Relaxed structures: I4/mmm In(110) on R-3 MgTiO3(01-12)

5 cells of In(110) on 2 of MgTiO3(01-12), with [1-1-3] along [20-2-1]; the film is strained by +3.4% and −3.7% in the plane and +0.7% along its normal. The learned potential PET-MAD placed the film on the substrate, for up to three pairs of terminations. DFT then relaxed up to 6 Å on each side of the interface, with the rest of the substrate held and the rest of the film rigid, and the same atoms of each slab alone.

The interface (In25Mg20O60Ti20), relaxed in r2SCAN+rVV10:
125
Lattice="5.0446 5.4458 0 -5.0446 5.4458 0 0 0 43.2" pbc="T T F"
O -0.706 3.89 7.167
O -0.706 9.336 7.167
O -1.606 6.54 7.292
O 3.439 6.54 7.292
Mg -2.391 2.95 7.597
Mg 2.654 2.95 7.597
Ti -0.189 5.525 7.692
Ti 4.856 5.525 7.692
O 1.063 1.642 8.162
O 1.063 7.088 8.162
O -3.46 4.521 8.314
O 1.584 4.521 8.314
Ti -2.629 6.004 9.045
Ti 2.415 6.004 9.045
Mg 0.066 3.153 9.056
Mg 0.066 8.599 9.056
O -0.841 5.251 9.414
O 4.203 5.251 9.414
O -1.806 2.476 9.536
O -1.806 7.921 9.536
O -3.236 6.109 10.8
O 1.809 6.109 10.8
O 0.849 3.347 10.937
O 0.849 8.793 10.937
Ti -2.51 8.041 11.233
Ti 2.535 8.041 11.233
Mg -0.004 5.286 11.253
Mg -0.004 10.732 11.253
O -1.534 3.998 11.972
O 3.511 3.998 11.972
O -0.984 1.432 12.059
O -0.984 6.878 12.059
Ti 0 2.844 12.789
Mg -2.522 5.576 12.783
Mg 2.522 5.576 12.783
Ti 0 8.29 12.789
O 1.68 2.078 13.078
O 1.68 7.523 13.078
O -4.348 4.775 13.193
O 0.697 4.775 13.193
O -0.697 2.989 14.518
O -0.697 8.435 14.518
O -1.68 5.687 14.633
O 3.364 5.687 14.633
Ti 0 4.92 14.922
Mg -2.522 7.634 14.928
Mg 2.522 7.634 14.928
Ti 0 10.366 14.922
O -4.061 6.332 15.652
O 0.984 6.332 15.652
O 1.538 3.769 15.75
O 1.538 9.215 15.75
Mg 0 2.467 16.475
Ti -2.522 5.181 16.481
Ti 2.522 5.181 16.481
Mg 0 7.913 16.475
O -0.842 4.414 16.769
O -0.842 9.86 16.769
O -1.826 7.112 16.884
O 3.219 7.112 16.884
O -3.219 5.325 18.209
O 1.826 5.325 18.209
O 0.842 2.578 18.325
O 0.842 8.023 18.325
Mg 0 4.525 18.619
Ti -2.522 7.257 18.613
Ti 2.522 7.257 18.613
Mg 0 9.97 18.619
O -1.542 3.214 19.338
O -1.539 8.662 19.338
O -0.986 6.102 19.438
O 4.057 6.102 19.437
Ti -0.004 2.06 20.176
Mg -2.517 4.804 20.161
Mg 2.516 4.802 20.16
Ti -0.011 7.509 20.174
O -3.37 6.748 20.47
O 1.673 6.753 20.469
O 0.691 3.987 20.594
O 0.707 9.447 20.603
O -0.709 2.175 21.884
O -0.72 7.64 21.871
O -1.71 4.863 22.015
O 3.369 4.875 22.001
Ti 0.006 4.115 22.334
Mg -2.562 6.886 22.346
Mg 2.487 6.928 22.333
Ti 0.111 9.571 22.356
O 0.951 5.556 23.048
O -4.091 5.58 23.133
O 1.487 2.999 23.193
O 1.485 8.458 23.203
Ti 2.625 4.48 23.696
Mg -0.059 7.155 23.776
Mg -0.087 1.707 23.872
Ti -2.39 4.536 23.884
O -0.898 3.56 24.11
O -0.907 9.007 24.109
O -1.759 6.225 24.243
O 3.193 6.232 24.259
In 2.4 6.667 26.298
In 0.976 3.639 26.592
In -0.88 6.102 26.557
In -1.027 9.151 26.586
In -3.162 4.168 26.894
In -0.136 1.163 28.08
In -2.306 7.332 29.209
In -1.045 4.115 29.268
In 2.128 5.101 29.331
In 0.999 8.331 29.456
In 0.986 2.94 31.699
In -3.049 5.118 31.699
In -0.022 6.207 31.699
In 3.004 7.296 31.699
In -1.031 9.475 31.699
In -0.021 0.754 34.028
In -1.03 4.022 34.028
In 1.997 5.111 34.028
In -2.039 7.289 34.028
In 0.988 8.379 34.028
In 0.988 2.938 36.383
In -3.047 5.117 36.383
In -0.02 6.206 36.383
In 3.006 7.295 36.383
In -1.029 9.473 36.383

The strained slab of I4/mmm In(110) alone (In25), relaxed in r2SCAN+rVV10:
25
Lattice="5.0446 5.4458 0 -5.0446 5.4458 0 0 0 22.4" pbc="T T F"
In 0.891 2.801 6.312
In -3.145 4.979 6.312
In -0.118 6.068 6.312
In 2.909 7.157 6.312
In -1.127 9.336 6.312
In -0.118 0.622 8.753
In -1.127 3.889 8.753
In 1.9 4.979 8.753
In -2.136 7.157 8.753
In 0.891 8.246 8.753
In 0.891 2.803 11.2
In -3.145 4.981 11.2
In -0.118 6.07 11.2
In 2.909 7.16 11.2
In -1.127 9.338 11.2
In -0.117 0.618 13.53
In -1.126 3.885 13.53
In 1.901 4.974 13.53
In -2.135 7.153 13.53
In 0.892 8.242 13.53
In 0.893 2.802 15.885
In -3.143 4.98 15.885
In -0.116 6.069 15.885
In 2.911 7.159 15.885
In -1.125 9.337 15.885
